Relaxed point defects in Hf6Al2N (Fm-3m)

Each is one defect in a periodic cell, named by the atoms that it adds and removes. Nearby atoms may have rearranged, and its site needn't be the most stable one. Unless it was free, the lattice is the bulk crystal's, which may come from another functional.

Cr in place of one Hf atom (Al12CrHf35N6, net moment 0.4 μB), relaxed in r2SCAN:
54
Lattice="8.7396 4.3698 -4.3698 4.3698 -8.7396 -4.3698 -8.7396 4.3698 -4.3698" pbc="T T T"
Hf 4.412 0.004 -10.895
Al 2.208 2.174 -10.935
Hf -0.096 -2.259 -8.743
Hf 8.738 -2.233 -8.748
Hf 4.381 -2.138 -8.744
N 0.01 -0.036 -8.746
Hf 2.24 -0.01 -8.749
Hf 6.519 0.001 -8.687
Hf -2.23 0.06 -8.731
Hf 4.381 2.146 -8.737
Hf -0.004 2.216 -8.744
Hf 2.149 4.317 -8.741
Hf 0.042 6.525 -8.744
Hf -0.096 -4.372 -6.629
Hf 8.737 -4.378 -6.604
Al 2.167 -2.204 -6.576
Al 6.554 -2.18 -6.551
Hf -4.385 0.003 -6.595
Hf 4.366 0.004 -6.585
Al 2.184 2.181 -6.559
Hf 0.012 4.374 -6.601
Hf 4.389 -4.376 -6.513
Al -2.198 -2.164 -6.533
Hf -0.033 -0.006 -6.522
Hf 8.751 -0.002 -6.516
Al -2.202 2.206 -6.536
Al 6.577 2.195 -6.543
Hf -4.466 4.373 -6.481
Hf 4.368 4.378 -6.507
Al -2.178 6.548 -6.548
Al 2.171 6.543 -6.543
Hf 4.421 -6.531 -4.369
N 0.015 -4.371 -4.401
Hf 2.237 -4.403 -4.402
Hf 4.337 -2.217 -4.363
Hf -0.015 -2.145 -4.373
N -4.355 0.032 -4.368
Hf 2.14 -0.009 -4.43
Hf 6.61 0.01 -4.36
Hf 0.019 2.143 -4.364
Hf 4.367 2.234 -4.361
Hf -4.465 2.259 -4.368
N -8.59 4.367 -4.367
Cr -6.516 4.364 -4.364
Hf -2.244 4.368 -4.368
N -0.013 4.372 -4.372
Hf 2.225 4.374 -4.374
Hf 6.546 4.371 -4.371
Hf -2.133 0.032 -4.337
N 4.38 0.006 -4.334
Al 2.172 -2.206 -2.205
Hf 0.051 -0.001 -2.209
Al -2.174 2.192 -2.192
Al 2.173 2.199 -2.199

Cr in place of one Al atom (Al11CrHf36N6, net moment 0.9 μB), relaxed in r2SCAN:
54
Lattice="8.7396 4.3698 -4.3698 4.3698 -8.7396 -4.3698 -8.7396 4.3698 -4.3698" pbc="T T T"
Hf 4.378 0.005 -10.886
Al 2.184 2.187 -10.922
N -4.362 -4.366 -8.734
Hf -2.143 -4.363 -8.738
Hf 2.148 -4.366 -8.731
Hf 6.604 -4.362 -8.728
Hf 10.883 -4.36 -8.734
Hf 0.008 -2.22 -8.739
Hf 8.74 -2.228 -8.747
Hf 4.374 -2.142 -8.742
Hf -2.219 0.006 -8.741
N -0.002 0 -8.735
Hf 2.234 -0.002 -8.734
Hf 6.521 0 -8.735
Hf 0.002 2.233 -8.723
Hf 4.378 2.151 -8.739
Hf 2.144 4.369 -8.746
Hf 0.008 6.512 -8.731
Al 2.187 -6.556 -6.551
Hf 0.004 -4.363 -6.589
Hf 8.742 -4.382 -6.598
Cr -2.177 -2.18 -6.554
Al 2.195 -2.182 -6.554
Al 6.566 -2.183 -6.552
Hf -4.363 0.002 -6.589
Hf 4.373 0.005 -6.594
Al -2.181 2.192 -6.552
Al 2.19 2.193 -6.554
Hf -0.001 4.375 -6.598
Al -2.181 6.558 -6.559
Al 2.19 6.553 -6.554
Hf 4.373 -4.372 -6.512
Hf 0.007 0.003 -6.516
Hf 8.74 0.012 -6.507
Al 6.56 2.188 -6.548
Hf -4.369 4.373 -6.512
Hf 4.378 4.366 -6.507
Hf 4.377 -6.516 -4.367
N -0.003 -4.365 -4.37
Hf 2.232 -4.363 -4.373
Hf 4.372 -2.224 -4.364
Hf 0.004 -2.146 -4.372
N -4.362 -0.002 -4.369
Hf -2.144 0.003 -4.371
Hf 2.148 -0.004 -4.37
N 4.379 0.006 -4.369
Hf 6.604 -0.007 -4.373
Hf 0.001 2.147 -4.369
Hf -4.36 2.231 -4.374
Hf 4.369 2.232 -4.37
N 0.009 4.373 -4.373
Al 2.186 -2.184 -2.18
Hf 0.011 0.008 -2.227
Al 2.189 2.187 -2.187

Cr in place of one N atom (Al12CrHf36N5), relaxed in r2SCAN:
54
Lattice="8.7396 4.3698 -4.3698 4.3698 -8.7396 -4.3698 -8.7396 4.3698 -4.3698" pbc="T T T"
Al 2.173 -2.2 -10.905
Al 6.572 -2.2 -10.905
Al 2.173 2.202 -10.905
Hf 4.369 0.001 -10.76
Cr -4.365 -4.367 -8.738
Hf -2.02 -4.367 -8.738
Hf 2.149 -4.367 -8.738
N 4.375 -4.367 -8.738
Hf 6.6 -4.368 -8.738
Hf 10.769 -4.367 -8.738
Hf 0.033 -2.214 -8.736
Hf 8.718 -2.218 -8.738
Hf 4.37 -2.148 -8.71
Hf -2.213 0.038 -8.735
N 0.005 0.006 -8.735
Hf 2.222 0.005 -8.702
Hf 6.523 0 -8.71
Hf 0.007 2.231 -8.733
Hf 4.373 2.152 -8.709
Hf 2.153 4.345 -8.735
Hf 0 6.394 -8.736
Al 2.177 -6.535 -6.57
Al 6.576 -6.534 -6.571
Hf 0.03 -4.367 -6.589
Hf 8.716 -4.365 -6.585
Al 2.19 -2.182 -6.554
Al 6.559 -2.184 -6.552
Hf -4.364 0.031 -6.588
Hf 4.377 -0.003 -6.596
Al -2.18 2.189 -6.554
Al 2.189 2.187 -6.552
Al 6.543 2.169 -6.568
Hf 0 4.344 -6.587
Hf 4.379 -4.339 -6.519
Al -2.164 -2.164 -6.539
Hf 0.003 0.008 -6.51
Hf 8.743 -0.027 -6.518
Hf -4.337 4.37 -6.521
Hf 4.349 4.372 -6.517
Hf 4.379 -6.389 -4.37
N 0.005 -4.368 -4.369
Hf 2.226 -4.34 -4.371
Hf 4.372 -2.226 -4.374
Hf 0.006 -2.147 -4.397
N -4.365 0.003 -4.367
Hf -2.144 0.005 -4.396
Hf 2.157 0 -4.404
N 4.374 -0.001 -4.371
Hf 6.592 -0.033 -4.371
Hf -4.339 2.223 -4.368
Hf 0.009 2.154 -4.396
Hf 4.347 2.22 -4.37
Hf 0.01 0.005 -2.347
Al 2.206 -2.197 -2.201
